Relaxed structures from a DFT study of an O vacancy in amorphous In-Ga-Zn oxide (In:Ga:Zn = 2:1:3)

They can include metastable forms and reference structures, such as a clean host or a free molecule. Learned potentials proposed many of the starting structures, and made any amorphous part.

A periodic cell (Ga12In24O89Zn36, charge +2), relaxed in r2SCAN:
161
Lattice="12.7144 0 0 0 12.7144 0 0 0 12.7144" pbc="T T T"
O 9.55 3.489 0.099
O 1.623 3.167 0.164
Zn 10.171 11.03 0.196
O 12.15 11.228 0.377
O 9.097 0.016 0.636
Zn 7.743 9.199 0.639
O 11.778 1.507 0.726
Zn 12.638 9.302 0.659
O 5.82 0.242 1.031
Zn 9.844 1.849 1.028
In 3.333 4.185 1.019
O 1.805 9.117 1.031
Zn 5.216 11.164 0.992
Zn 4.708 7.446 1.054
Zn 10.059 7.467 1.164
Ga 0.076 -0.001 1.287
O 1.853 0.5 1.333
Ga 0.319 6.001 1.34
O 9.631 9.434 1.319
Zn 0.172 2.962 1.443
O 6.59 7.814 1.4
O 11.752 4.623 1.532
In 7.079 5.765 1.585
O 12.052 7.586 1.582
O 4.893 5.534 1.682
O 7.073 10.616 1.813
O 1.9 5.52 2.096
O 9.053 6.036 2.202
In 7.54 12.7 2.173
O 4.229 10.435 2.545
O 9.697 2.355 2.949
O 3.582 3.195 2.9
In 2.541 9.145 2.948
Zn 2.447 1.439 2.971
O 6.913 1.831 2.986
O 12.176 12.493 3.009
In 10.371 4.416 3.133
O 4.329 7.855 3.053
In 6.064 9.192 3.135
O 0.875 2.802 3.233
In 9.245 10.099 3.443
Zn 10.576 0.726 3.548
Ga 4.798 6.093 3.472
Zn 12.063 7.92 3.584
O 9.016 12.189 3.642
Zn 5.114 2.209 3.767
O 7.94 8.549 3.792
In 2.138 4.401 3.917
O 6.573 5.869 3.883
O 3.878 0.754 4.061
O 10.93 6.327 4.107
O 1.215 8.014 4.096
Ga 7.971 2.675 4.189
In 8.633 6.676 4.318
O 10.952 9.297 4.31
O 2.03 10.71 4.423
In 4.096 11.5 4.444
O 8.684 4.417 4.536
O 6.103 10.719 4.57
O 3.712 5.484 4.769
In 0.309 11.956 4.82
Zn 12.577 2.417 4.853
O 11.231 3.696 5.057
O 6.2 3.002 5.289
O 1.18 1.108 5.371
O 11.182 0.417 5.464
O 8.607 1.882 5.76
O 1.094 4.577 5.758
Zn 6.392 4.853 5.82
In 11.968 5.64 5.777
O 8.868 10.449 5.84
In 1.437 9.061 5.925
In 9.131 12.539 5.993
Zn 3.825 6.887 6.056
Ga 6.997 10.604 6.16
O 9.03 7.379 6.281
O 3.49 8.701 6.29
In 10.427 8.98 6.322
O 12.588 10.552 6.278
In 9.496 3.779 6.499
O 4.226 11.192 6.502
O 12.535 7.506 6.562
Zn 6.624 1.715 6.723
O 5.618 6.379 6.839
O 7.109 12.368 6.852
Ga 1.802 1.583 7.007
Zn 11.457 1.065 7.269
O 2.968 2.979 7.286
O 7.823 4.871 7.279
O 6.436 9.257 7.286
Ga 2.025 4.517 7.369
O 10.945 5.07 7.504
Ga 4.601 9.604 7.593
O 2.837 6.139 7.691
In 7.425 7.325 7.663
Ga 4.023 12.41 7.817
O 2.268 0.116 8.026
O 0.259 1.924 8.044
O 10.377 2.619 8.046
O 9.904 12.689 8.013
O 5.062 1.202 8.071
Ga 12.557 10.417 8.115
O 1.228 9.194 8.153
O 10.881 9.61 8.277
In 0.626 7.003 8.443
O 7.561 2.019 8.596
Zn 11.924 3.647 8.716
In 4.652 6.212 8.75
Zn 6.559 0.054 8.805
O 0.862 4.801 8.823
Zn 7.225 3.964 8.907
Zn 10.003 5.894 8.93
Ga 9.261 1.5 8.959
Zn 4.015 2.597 9.032
O 4.801 11.17 8.961
O 4.227 8.491 9.13
O 8.94 7.534 9.24
O 5.245 4.188 9.426
O 12.426 11.707 9.382
Zn 1.083 0.742 9.486
O 6.341 6.96 9.627
Zn 2.476 9.228 9.637
O 11.617 6.886 9.7
Zn 10.445 11.775 9.664
O 8.695 4.752 10.108
O 2.399 2.384 10.154
O 1.68 7.491 10.199
In 10.495 8.672 10.159
O 7.454 12.105 10.295
O 10.041 0.945 10.572
Zn 7.762 10.372 10.711
Zn 4.16 11.527 10.727
O 11.971 3.499 10.774
Zn 5.427 8.632 10.802
In 1.364 4.08 10.905
O 2.294 10.624 10.946
In 7.948 6.644 10.975
O 9.744 10.509 10.982
Zn 0.399 11.134 11.221
O 0.629 0.508 11.343
Zn 0.049 7.382 11.283
O 4.213 0.574 11.415
Zn 11.694 1.634 11.43
Zn 5.201 4.338 11.4
Zn 2.86 6.714 11.364
O 12.187 9.173 11.426
O 7.357 8.731 11.486
Zn 8.351 0.504 11.597
O 7.123 1.987 11.641
O 3.261 4.951 11.594
Zn 8.027 3.654 11.693
O 4.921 10.309 12.026
In 2.435 1.34 12.134
In 10.906 4.852 12.081
O 9.87 6.734 12.056
O 4.08 7.882 12.094
O 6.855 5.234 12.246
O 0.304 5.735 12.187
Ga 5.559 1.415 12.397
Zn 3.092 9.643 12.471
O 4.666 2.975 12.682

A periodic cell (Ga12In24O89Zn36, charge +2), relaxed in HSE06:
161
Lattice="12.7144 0 0 0 12.7144 0 0 0 12.7144" pbc="T T T"
O 9.582 3.448 0.061
O 1.643 3.159 0.155
Zn 10.161 11.022 0.162
O 12.132 11.23 0.38
O 9.093 0.02 0.611
Zn 7.714 9.196 0.618
O 11.796 1.503 0.728
Zn 12.623 9.299 0.673
O 5.858 0.255 1.008
Zn 9.865 1.839 1.044
In 3.346 4.189 1.005
Zn 5.221 11.189 1.003
Zn 4.688 7.461 1.097
O 1.778 9.149 1.082
Zn 10.062 7.454 1.15
O 1.843 0.489 1.313
Ga 0.307 6.003 1.349
O 9.611 9.427 1.285
Ga 0.068 12.703 1.298
Zn 0.187 2.966 1.439
O 6.575 7.825 1.408
O 11.751 4.618 1.554
In 7.073 5.793 1.582
O 12.038 7.58 1.609
O 4.893 5.551 1.698
O 7.087 10.621 1.812
O 1.895 5.512 2.08
O 9.042 6.034 2.21
In 7.557 12.704 2.156
O 4.237 10.448 2.548
Zn 2.474 1.443 2.933
O 3.609 3.208 2.879
O 6.943 1.821 2.983
O 9.725 2.355 2.955
In 2.544 9.198 2.969
O 12.201 12.488 3.024
In 10.377 4.426 3.147
O 4.337 7.887 3.089
In 6.068 9.212 3.137
O 0.926 2.813 3.211
In 9.2 10.105 3.38
Ga 4.811 6.121 3.482
Zn 10.588 0.71 3.584
Zn 12.026 7.947 3.619
O 9.021 12.175 3.61
Zn 5.137 2.21 3.747
O 7.937 8.548 3.771
In 2.179 4.408 3.889
O 6.581 5.876 3.882
O 3.892 0.761 4.035
O 10.924 6.33 4.148
O 1.185 8.101 4.074
Ga 8.004 2.666 4.172
In 8.63 6.683 4.309
O 10.856 9.297 4.338
In 4.122 11.523 4.448
O 8.691 4.415 4.522
O 2.088 10.744 4.455
O 6.124 10.758 4.527
O 3.694 5.529 4.754
In 0.341 11.963 4.823
Zn 12.672 2.516 4.859
O 11.242 3.704 5.045
O 6.209 2.998 5.279
O 1.163 1.115 5.378
O 11.158 0.339 5.477
O 8.636 1.885 5.741
O 1.11 4.473 5.73
Zn 6.429 4.856 5.805
In 12.006 5.619 5.779
In 1.442 9.03 5.942
O 8.736 10.5 5.869
In 9.11 12.542 6.002
Zn 3.834 6.89 6.092
Ga 6.846 10.698 6.202
O 8.959 7.397 6.277
In 10.217 9.069 6.301
O 12.652 10.546 6.253
O 3.48 8.712 6.355
In 9.509 3.787 6.48
O 4.455 11.216 6.493
O 0.074 7.361 6.552
Zn 6.631 1.718 6.688
O 5.634 6.382 6.834
O 7.102 12.443 6.88
Ga 1.814 1.569 7.003
Zn 11.461 1.066 7.229
O 2.981 2.953 7.297
O 7.84 4.843 7.252
O 6.418 9.294 7.343
Ga 2.04 4.491 7.351
O 10.947 5.077 7.482
O 2.879 6.082 7.7
In 7.396 7.361 7.679
Ga 4.577 9.554 7.663
Ga 4.032 12.356 7.835
O 2.276 0.086 7.975
O 0.266 1.899 8.031
O 10.408 2.631 8.013
O 9.888 12.712 8.012
Ga 12.557 10.395 8.075
O 5.047 1.148 8.152
O 1.226 9.19 8.175
O 10.877 9.592 8.194
In 0.686 6.977 8.47
O 7.595 2.054 8.582
Zn 11.948 3.644 8.705
In 4.685 6.175 8.748
O 0.891 4.776 8.818
Zn 6.64 0.24 8.863
Ga 9.299 1.542 8.943
Zn 7.236 4.008 8.903
Zn 10.01 5.915 8.908
Zn 4.007 2.584 9.049
O 4.467 10.995 8.993
O 8.954 7.565 9.237
O 4.235 8.364 9.189
O 5.248 4.174 9.434
O 12.412 11.662 9.362
Zn 1.081 0.7 9.451
O 6.406 6.874 9.584
Zn 2.49 9.233 9.648
O 11.626 6.912 9.657
Zn 10.455 11.814 9.654
O 8.71 4.757 10.099
In 10.518 8.699 10.092
O 2.386 2.361 10.159
O 1.659 7.495 10.233
O 7.342 12.088 10.339
O 10.023 0.959 10.561
Zn 7.766 10.352 10.657
O 11.986 3.505 10.773
Zn 4.108 11.528 10.788
In 1.375 4.061 10.902
Zn 5.388 8.628 10.861
O 9.728 10.515 10.924
In 7.977 6.642 10.963
O 2.249 10.596 10.994
Zn 0.371 11.115 11.221
O 0.605 0.497 11.306
Zn 0.004 7.367 11.273
Zn 11.687 1.642 11.433
Zn 5.22 4.356 11.403
Zn 2.845 6.713 11.384
O 4.186 0.58 11.458
O 7.325 8.72 11.462
O 12.125 9.155 11.451
Zn 8.321 0.506 11.582
O 7.101 2.001 11.595
O 3.255 4.947 11.583
Zn 8.04 3.659 11.701
In 2.386 1.317 12.12
In 10.918 4.832 12.092
O 9.871 6.683 12.064
O 4.043 7.879 12.144
O 4.89 10.305 12.061
O 0.283 5.731 12.201
O 6.885 5.25 12.255
Ga 5.553 1.436 12.395
Zn 3.057 9.638 12.505
O 4.716 3.014 12.703

A periodic cell (Ga12In24O89Zn36, charge +2), relaxed in r2SCAN:
161
Lattice="12.7144 0 0 0 12.7144 0 0 0 12.7144" pbc="T T T"
O 1.751 3.3 0.062
O 9.408 3.376 0.056
Zn 10.177 10.992 0.154
O 12.152 11.262 0.348
O 9.108 0.003 0.639
Zn 7.757 9.185 0.588
O 11.824 1.552 0.661
Zn 12.621 9.313 0.658
Zn 9.89 1.812 1.022
Zn 5.22 11.164 0.987
O 5.817 0.267 1.056
Zn 4.696 7.433 1.064
O 1.769 9.127 1.079
Ga 0.104 0.037 1.241
In 3.384 4.105 1.172
Zn 10.078 7.442 1.166
O 1.869 0.599 1.272
Zn 0.231 3.028 1.32
O 11.744 4.659 1.302
Ga 0.37 6.004 1.269
O 6.593 7.786 1.328
O 9.64 9.416 1.284
In 7.085 5.744 1.575
O 12.07 7.564 1.551
O 4.881 5.511 1.687
O 7.071 10.611 1.75
O 1.913 5.489 2.118
O 9.073 5.989 2.158
In 7.554 12.67 2.193
O 4.242 10.419 2.533
O 9.756 2.353 2.912
Zn 2.44 1.415 3.012
O 6.939 1.8 3.028
O 3.622 3.156 3.012
O 4.355 7.839 3.047
In 2.568 9.142 2.965
O 12.252 12.523 2.973
O 0.888 2.845 3.135
In 10.412 4.417 3.051
In 6.102 9.153 3.081
Zn 10.626 0.723 3.516
Ga 4.819 6.084 3.497
In 9.267 10.06 3.451
Zn 12.092 7.912 3.552
O 9.083 12.161 3.592
O 7.986 8.477 3.681
O 6.595 5.832 3.827
Zn 5.15 2.139 3.879
In 2.146 4.414 3.944
O 10.954 6.313 4.05
O 3.895 0.698 4.053
O 1.236 8.008 4.098
Ga 8.005 2.664 4.209
In 8.629 6.622 4.317
O 10.98 9.27 4.304
O 8.721 4.403 4.495
O 2.087 10.709 4.455
O 6.164 10.656 4.5
In 4.167 11.452 4.466
Zn 12.602 2.436 4.772
O 3.72 5.502 4.79
In 0.359 11.961 4.796
O 11.266 3.713 4.987
O 1.234 1.149 5.271
O 11.232 0.396 5.416
O 6.242 2.935 5.379
O 8.724 1.891 5.738
O 1.076 4.554 5.734
In 11.979 5.661 5.741
O 8.859 10.395 5.796
In 1.451 9.058 5.92
In 9.175 12.495 5.925
Zn 6.327 4.759 5.968
Zn 3.866 6.893 6.122
Ga 6.95 10.632 6.162
O 12.603 10.567 6.247
O 8.997 7.358 6.274
O 3.525 8.732 6.279
In 10.398 8.954 6.312
In 9.543 3.77 6.453
O 4.526 11.222 6.511
O 12.529 7.515 6.563
O 7.19 12.408 6.625
Zn 6.689 1.564 6.77
Ga 1.861 1.59 6.927
O 5.57 6.279 6.932
Zn 11.499 1.065 7.204
O 3.003 3.01 7.227
Ga 2.024 4.533 7.325
O 7.901 4.894 7.271
O 6.451 9.251 7.313
O 10.956 5.066 7.455
Ga 4.606 9.542 7.634
O 2.775 6.172 7.654
In 7.36 7.287 7.673
O 2.342 0.123 7.919
Ga 4.113 12.352 7.869
O 0.311 1.911 7.969
O 10.433 2.608 8.022
O 9.962 12.669 7.962
O 1.278 9.236 8.112
Ga 12.573 10.411 8.079
O 5.087 1.166 8.232
O 10.893 9.61 8.261
In 0.677 7.037 8.434
O 7.647 2.079 8.594
Zn 11.941 3.65 8.677
O 0.838 4.793 8.759
Zn 10.02 5.947 8.837
Ga 9.325 1.461 8.902
Zn 7.311 4.037 8.891
In 4.5 6.121 8.944
Zn 4 2.661 8.982
O 4.376 10.942 9.011
O 8.924 7.526 9.22
O 4.249 8.354 9.15
Zn 1.109 0.689 9.389
O 5.396 4.049 9.359
O 12.445 11.696 9.355
Zn 6.402 0.87 9.602
O 6.347 6.809 9.629
Zn 2.533 9.263 9.623
Zn 10.457 11.734 9.607
O 11.616 6.886 9.682
O 2.396 2.381 10.09
In 10.46 8.676 10.136
O 8.839 4.74 10.188
O 1.66 7.581 10.177
O 7.366 12.148 10.333
O 10.046 0.94 10.55
O 3.415 5.181 10.722
Zn 7.677 10.396 10.652
O 12.001 3.579 10.79
In 1.445 4.154 10.771
Zn 5.367 8.558 10.827
Zn 4.079 11.5 10.803
O 9.678 10.529 10.932
In 7.939 6.643 10.966
O 2.236 10.6 11.014
Zn 0.019 7.409 11.245
Zn 0.37 11.135 11.21
O 0.632 0.539 11.263
Zn 5.169 4.397 11.303
O 4.227 0.587 11.391
Zn 11.713 1.661 11.364
O 6.981 1.888 11.426
O 7.313 8.738 11.431
O 12.085 9.175 11.458
Zn 8.399 0.445 11.616
Zn 7.896 3.577 11.645
Zn 2.616 6.702 11.582
In 10.646 4.776 11.917
In 2.412 1.384 12.047
O 9.854 6.738 12.046
O 3.997 7.811 12.126
O 4.883 10.263 12.053
O 6.843 5.19 12.229
O 0.822 5.923 12.175
Ga 5.498 1.439 12.454
Zn 3.053 9.595 12.499
O 4.638 3.053 12.614

A periodic cell (Ga12In24O89Zn36, charge +2), relaxed in r2SCAN:
161
Lattice="12.7144 0 0 0 12.7144 0 0 0 12.7144" pbc="T T T"
O 1.755 3.302 0.058
O 9.406 3.388 0.062
Zn 10.162 11.001 0.143
O 12.132 11.272 0.336
O 9.104 0.006 0.626
Zn 7.75 9.181 0.561
O 11.825 1.55 0.656
Zn 12.592 9.327 0.669
Zn 9.889 1.816 1.009
Zn 5.207 11.185 1.019
O 5.812 0.28 1.063
Zn 4.691 7.429 1.083
O 1.732 9.202 1.128
Ga 0.103 0.033 1.234
In 3.388 4.106 1.167
Zn 10.085 7.44 1.153
O 1.872 0.589 1.267
Zn 0.23 3.029 1.31
O 11.749 4.658 1.282
Ga 0.373 5.997 1.251
O 6.595 7.784 1.307
O 9.631 9.415 1.259
O 12.075 7.561 1.54
In 7.098 5.74 1.551
O 4.882 5.512 1.673
O 7.066 10.608 1.729
O 1.912 5.484 2.112
O 9.088 5.99 2.143
In 7.562 12.664 2.183
O 4.25 10.415 2.553
O 9.774 2.342 2.905
Zn 2.448 1.401 3.01
O 6.955 1.795 3.019
O 3.624 3.141 3.001
In 10.432 4.41 3.036
In 2.581 9.139 2.986
O 12.262 12.504 2.968
O 0.887 2.835 3.125
O 4.373 7.834 3.068
In 6.117 9.148 3.075
In 9.279 10.051 3.443
Zn 10.638 0.708 3.503
Ga 4.837 6.068 3.489
Zn 12.115 7.901 3.541
O 9.093 12.15 3.578
O 7.999 8.468 3.666
O 6.618 5.818 3.784
Zn 5.162 2.129 3.865
In 2.143 4.401 3.934
O 10.984 6.301 4.035
O 3.911 0.684 4.05
O 1.254 8 4.111
Ga 8.03 2.654 4.195
In 8.651 6.609 4.29
O 11 9.265 4.282
O 8.741 4.394 4.473
O 6.19 10.649 4.497
O 2.113 10.699 4.491
In 4.194 11.446 4.487
Zn 12.601 2.412 4.76
O 3.725 5.482 4.768
In 0.367 11.943 4.792
O 11.284 3.708 4.982
O 1.249 1.132 5.249
O 11.248 0.391 5.409
O 6.254 2.915 5.368
O 8.744 1.885 5.727
O 1.095 4.557 5.734
In 11.997 5.659 5.737
O 8.879 10.39 5.787
Zn 6.335 4.734 5.946
In 1.467 9.049 5.933
In 9.187 12.492 5.915
Zn 3.872 6.868 6.101
O 9.047 7.348 6.24
O 12.595 10.549 6.241
Ga 6.966 10.626 6.166
O 3.539 8.704 6.322
In 10.433 8.963 6.3
In 9.566 3.765 6.441
O 4.585 11.188 6.529
O 12.559 7.509 6.569
O 7.208 12.404 6.62
Zn 6.703 1.559 6.772
Ga 1.869 1.572 6.907
O 5.589 6.273 6.859
Zn 11.501 1.061 7.202
O 3.012 2.987 7.213
O 7.924 4.88 7.231
Ga 2.046 4.518 7.322
O 6.494 9.23 7.321
O 10.976 5.066 7.451
In 7.413 7.236 7.617
Ga 4.652 9.491 7.646
O 2.812 6.151 7.658
O 2.339 0.102 7.904
O 0.322 1.906 7.948
Ga 4.103 12.305 7.874
O 10.449 2.608 8.015
O 9.953 12.679 7.955
O 1.305 9.25 8.113
Ga 12.591 10.413 8.077
O 5.082 1.111 8.238
O 10.913 9.611 8.259
In 0.714 7.032 8.435
O 7.645 2.116 8.59
Zn 11.957 3.651 8.671
O 0.859 4.79 8.755
Zn 10.061 5.955 8.842
Ga 9.321 1.481 8.893
Zn 7.286 4.125 8.886
In 4.547 6.09 8.927
Zn 3.988 2.609 8.975
O 4.273 10.866 9.019
O 8.96 7.543 9.21
O 4.364 8.297 9.209
O 5.368 3.978 9.348
O 12.443 11.707 9.341
Zn 1.104 0.696 9.378
O 6.516 6.485 9.457
Zn 6.418 0.901 9.603
Zn 2.589 9.287 9.602
Zn 10.453 11.732 9.586
O 11.66 6.884 9.687
O 2.38 2.374 10.083
In 10.49 8.67 10.134
O 8.919 4.736 10.202
O 1.707 7.608 10.163
O 7.333 12.135 10.335
O 10.037 0.943 10.541
Zn 7.693 10.377 10.599
O 3.439 5.185 10.725
O 12.012 3.578 10.782
In 1.455 4.16 10.77
Zn 4.041 11.539 10.8
In 7.952 6.651 10.939
Zn 5.294 8.699 10.928
O 9.673 10.522 10.914
O 2.222 10.613 11.012
Zn 0.069 7.433 11.239
Zn 0.356 11.142 11.201
O 0.625 0.538 11.256
Zn 5.182 4.369 11.285
O 4.224 0.614 11.379
Zn 11.708 1.664 11.356
O 6.987 1.888 11.424
O 7.25 8.725 11.385
O 12.103 9.185 11.454
Zn 8.394 0.428 11.6
Zn 7.91 3.575 11.625
Zn 2.652 6.708 11.563
In 10.629 4.782 11.875
In 2.4 1.386 12.045
O 9.858 6.764 12.028
O 4.837 10.324 12.075
O 6.854 5.193 12.204
O 0.851 5.934 12.161
O 3.951 7.872 12.183
Ga 5.503 1.443 12.454
Zn 2.994 9.648 12.532
O 4.651 3.057 12.62

A periodic cell (Ga12In24O89Zn36, charge +2), relaxed in HSE06:
161
Lattice="12.7144 0 0 0 12.7144 0 0 0 12.7144" pbc="T T T"
O 9.431 3.352 0.029
O 1.776 3.297 0.056
Zn 10.167 10.99 0.126
O 12.131 11.27 0.333
O 9.11 0.007 0.613
Zn 7.731 9.185 0.564
O 11.845 1.546 0.658
Zn 12.595 9.316 0.667
O 5.844 0.289 1.046
Zn 9.914 1.812 1.026
Zn 5.213 11.202 1.029
Zn 4.678 7.438 1.097
Zn 10.097 7.426 1.143
O 1.726 9.243 1.144
Ga 0.101 0.022 1.242
O 1.865 0.58 1.248
In 3.402 4.101 1.167
O 9.621 9.409 1.246
Zn 0.247 3.028 1.317
O 11.753 4.648 1.315
Ga 0.37 5.988 1.256
O 6.58 7.797 1.318
In 7.093 5.771 1.554
O 12.078 7.551 1.556
O 4.88 5.523 1.678
O 7.074 10.615 1.752
O 1.913 5.466 2.106
O 9.078 5.987 2.152
In 7.579 12.674 2.164
O 4.251 10.425 2.554
O 9.797 2.345 2.911
Zn 2.478 1.4 2.973
O 6.98 1.783 3.022
O 3.65 3.148 2.991
In 2.578 9.177 2.986
O 12.273 12.502 2.977
O 0.938 2.831 3.121
In 10.431 4.415 3.054
O 4.37 7.854 3.076
In 6.109 9.159 3.081
In 9.251 10.053 3.403
Zn 10.636 0.694 3.532
Ga 4.842 6.092 3.486
Zn 12.095 7.91 3.567
O 9.086 12.135 3.559
O 7.99 8.473 3.66
O 6.619 5.831 3.778
Zn 5.182 2.123 3.858
In 2.181 4.401 3.922
O 3.92 0.683 4.035
O 10.976 6.297 4.067
O 1.24 8.058 4.087
Ga 8.037 2.653 4.199
In 8.646 6.617 4.282
O 10.929 9.248 4.301
O 8.742 4.395 4.472
O 6.149 10.631 4.511
O 2.133 10.717 4.492
In 4.185 11.455 4.492
Zn 12.665 2.47 4.76
O 3.726 5.508 4.756
In 0.379 11.948 4.793
O 11.292 3.71 4.976
O 1.225 1.124 5.28
O 11.221 0.335 5.418
O 6.266 2.919 5.363
O 8.763 1.89 5.72
O 1.112 4.5 5.714
In 12.024 5.636 5.738
O 8.81 10.42 5.789
Zn 6.372 4.745 5.937
In 1.479 9.033 5.935
In 9.163 12.496 5.919
Zn 3.886 6.863 6.126
O 8.986 7.361 6.237
O 12.643 10.544 6.217
Ga 6.902 10.658 6.181
In 10.295 9.002 6.279
In 9.571 3.77 6.432
O 3.533 8.699 6.356
O 4.603 11.196 6.536
O 0.004 7.411 6.55
O 7.19 12.431 6.608
Zn 6.698 1.58 6.777
Ga 1.862 1.563 6.924
O 5.609 6.277 6.868
Zn 11.485 1.063 7.176
O 3.005 2.969 7.224
O 7.939 4.868 7.228
Ga 2.051 4.504 7.314
O 10.974 5.069 7.436
O 6.484 9.252 7.35
In 7.386 7.258 7.633
O 2.848 6.108 7.673
Ga 4.644 9.487 7.671
O 2.347 0.099 7.909
Ga 4.106 12.302 7.882
O 0.31 1.885 7.952
O 10.453 2.615 8.001
Ga 12.579 10.392 8.04
O 9.933 12.689 7.954
O 1.289 9.24 8.115
O 10.907 9.577 8.186
O 5.077 1.104 8.261
In 0.739 7.012 8.439
O 7.649 2.121 8.588
Zn 11.966 3.646 8.666
O 0.872 4.778 8.752
Zn 10.053 5.962 8.827
Ga 9.325 1.497 8.879
Zn 7.292 4.132 8.886
In 4.562 6.087 8.936
Zn 3.989 2.614 8.978
O 4.26 10.864 9.023
O 8.96 7.558 9.213
O 4.359 8.29 9.228
O 12.427 11.662 9.329
Zn 1.093 0.67 9.366
O 5.369 3.994 9.355
O 6.522 6.497 9.464
Zn 6.441 0.894 9.596
Zn 2.568 9.282 9.601
Zn 10.458 11.778 9.596
O 11.655 6.903 9.651
O 2.379 2.38 10.095
In 10.511 8.69 10.079
O 8.911 4.74 10.2
O 1.687 7.601 10.166
O 7.32 12.123 10.356
O 10.034 0.953 10.527
Zn 7.717 10.364 10.572
O 3.438 5.19 10.734
O 12.018 3.589 10.786
In 1.466 4.157 10.772
Zn 4.037 11.533 10.811
In 7.967 6.654 10.935
O 9.687 10.515 10.879
Zn 5.284 8.697 10.957
O 2.216 10.607 11.013
O 0.612 0.532 11.233
Zn 0.039 7.407 11.223
Zn 0.351 11.127 11.194
Zn 5.185 4.381 11.291
O 4.193 0.608 11.419
Zn 11.706 1.673 11.362
O 6.975 1.896 11.419
O 7.25 8.723 11.386
O 12.077 9.163 11.459
Zn 8.385 0.444 11.595
Zn 2.643 6.713 11.556
Zn 7.905 3.581 11.653
In 10.62 4.76 11.867
In 2.369 1.378 12.034
O 9.861 6.715 12.037
O 4.829 10.328 12.094
O 6.875 5.212 12.219
O 0.84 5.93 12.167
O 3.929 7.878 12.202
Ga 5.492 1.449 12.448
Zn 2.985 9.656 12.537
O 4.684 3.079 12.637

A periodic cell (Ga12In24O89Zn36, charge +2), relaxed in r2SCAN:
161
Lattice="12.7144 0 0 0 12.7144 0 0 0 12.7144" pbc="T T T"
O 1.791 3.29 0.052
Zn 10.194 11.038 0.158
O 12.179 11.261 0.325
O 9.171 0.07 0.604
Zn 7.758 9.208 0.59
Zn 12.636 9.32 0.64
O 11.875 1.568 0.661
Zn 9.947 1.971 0.901
O 5.818 0.26 1.039
Zn 5.212 11.179 1.004
In 3.444 4.126 1.134
Zn 10.11 7.428 1.089
Zn 4.712 7.457 1.062
O 1.788 9.147 1.064
Ga 0.117 0.036 1.238
O 1.899 0.542 1.261
Zn 0.28 3.036 1.336
Ga 0.447 6.002 1.328
O 9.651 9.426 1.279
O 6.598 7.84 1.385
O 12.088 7.564 1.528
O 11.946 4.655 1.617
In 7.114 5.806 1.585
O 4.951 5.532 1.7
O 7.104 10.625 1.793
In 7.596 0.007 2.11
O 2.05 5.527 2.126
O 9.092 6.052 2.157
O 4.227 10.413 2.545
O 9.729 2.371 2.835
Zn 2.505 1.388 2.956
O 6.941 1.829 2.956
O 3.694 3.15 2.953
In 10.434 4.443 3.026
In 2.548 9.096 2.967
O 12.219 12.515 2.961
O 1.007 2.768 3.14
O 4.358 7.843 3.058
In 6.086 9.194 3.118
In 9.25 10.076 3.379
Zn 10.59 0.731 3.466
Ga 4.852 6.095 3.504
Zn 12.047 7.914 3.522
O 9.05 12.169 3.599
Zn 5.181 2.151 3.827
O 7.952 8.534 3.821
In 2.223 4.376 3.915
O 6.631 5.88 3.901
O 3.917 0.714 4.069
Ga 8.02 2.687 4.119
O 10.906 6.347 4.112
O 1.189 7.966 4.087
In 8.675 6.664 4.34
O 10.939 9.275 4.281
O 2.009 10.66 4.436
In 4.077 11.455 4.449
O 8.761 4.403 4.473
O 6.096 10.717 4.55
Zn 12.651 2.362 4.712
O 3.785 5.465 4.799
In 0.282 11.895 4.795
O 11.325 3.661 4.929
O 1.211 1.045 5.308
O 6.296 3.011 5.292
O 11.212 0.391 5.406
O 8.682 1.836 5.653
O 1.144 4.544 5.696
In 12.055 5.614 5.679
O 8.876 10.421 5.832
Zn 6.488 4.84 5.889
In 1.427 8.995 5.931
In 9.185 12.504 5.941
Zn 3.923 6.864 6.12
Ga 7.009 10.639 6.118
O 3.514 8.687 6.218
In 10.447 8.99 6.313
O 12.502 10.488 6.27
In 9.64 3.64 6.363
O 9.006 7.351 6.386
O 4.204 11.193 6.512
O 12.539 7.452 6.581
Zn 6.691 1.693 6.698
O 7.161 12.377 6.808
Ga 1.85 1.57 6.927
O 5.662 6.288 6.938
Zn 11.538 0.975 7.234
O 3.018 2.965 7.205
Ga 2.094 4.518 7.286
O 8.059 4.798 7.28
O 6.382 9.346 7.265
O 11.004 5.046 7.39
O 2.878 6.128 7.646
Ga 4.535 9.624 7.566
In 7.217 7.498 7.715
Ga 4.057 12.442 7.809
O 2.297 0.117 7.978
O 5.121 1.216 7.992
O 0.311 1.906 7.965
O 10.448 2.556 7.986
O 9.985 12.607 7.968
Zn 9.598 6.086 8.086
O 1.243 9.179 8.111
Ga 12.536 10.344 8.123
O 10.923 9.421 8.333
In 0.554 6.943 8.478
O 7.649 1.942 8.554
Zn 11.977 3.633 8.596
O 0.889 4.779 8.698
Zn 6.569 0.008 8.784
Ga 9.341 1.42 8.903
Zn 7.364 3.873 8.872
In 4.512 6.05 8.95
Zn 4.102 2.603 8.961
O 4.894 11.279 8.979
O 4.211 8.589 9.108
O 8.848 7.515 9.162
O 5.456 4.055 9.339
Zn 1.124 0.751 9.422
O 12.429 11.671 9.353
Zn 2.44 9.197 9.641
O 6.209 6.984 9.661
Zn 10.457 11.706 9.672
O 11.59 6.636 9.894
O 2.47 2.377 10.067
O 1.691 7.464 10.132
O 8.713 4.742 10.17
O 7.586 12.123 10.232
In 10.45 8.503 10.252
O 10.118 0.938 10.534
O 12.085 3.566 10.655
In 1.501 4.134 10.743
O 3.471 5.166 10.73
Zn 7.771 10.382 10.691
Zn 4.152 11.522 10.725
Zn 5.337 8.639 10.805
In 7.851 6.659 10.915
O 2.291 10.627 10.936
O 9.754 10.44 10.974
In 10.613 4.997 11.241
Zn 0.408 11.163 11.189
O 0.66 0.555 11.269
Zn 5.239 4.345 11.29
Zn 0.12 7.388 11.311
O 4.249 0.583 11.41
Zn 11.747 1.726 11.369
O 7.296 8.758 11.447
O 12.177 9.141 11.42
Zn 8.417 0.532 11.561
Zn 2.669 6.672 11.612
O 7.162 1.985 11.712
Zn 8.013 3.664 11.804
O 9.774 6.918 11.925
In 2.46 1.38 12.057
O 3.999 7.849 12.125
O 4.883 10.303 12.05
O 0.909 5.902 12.232
O 6.849 5.249 12.25
Ga 5.565 1.434 12.401
Zn 3.06 9.652 12.486
O 4.662 3.041 12.586
O 9.739 3.608 12.616
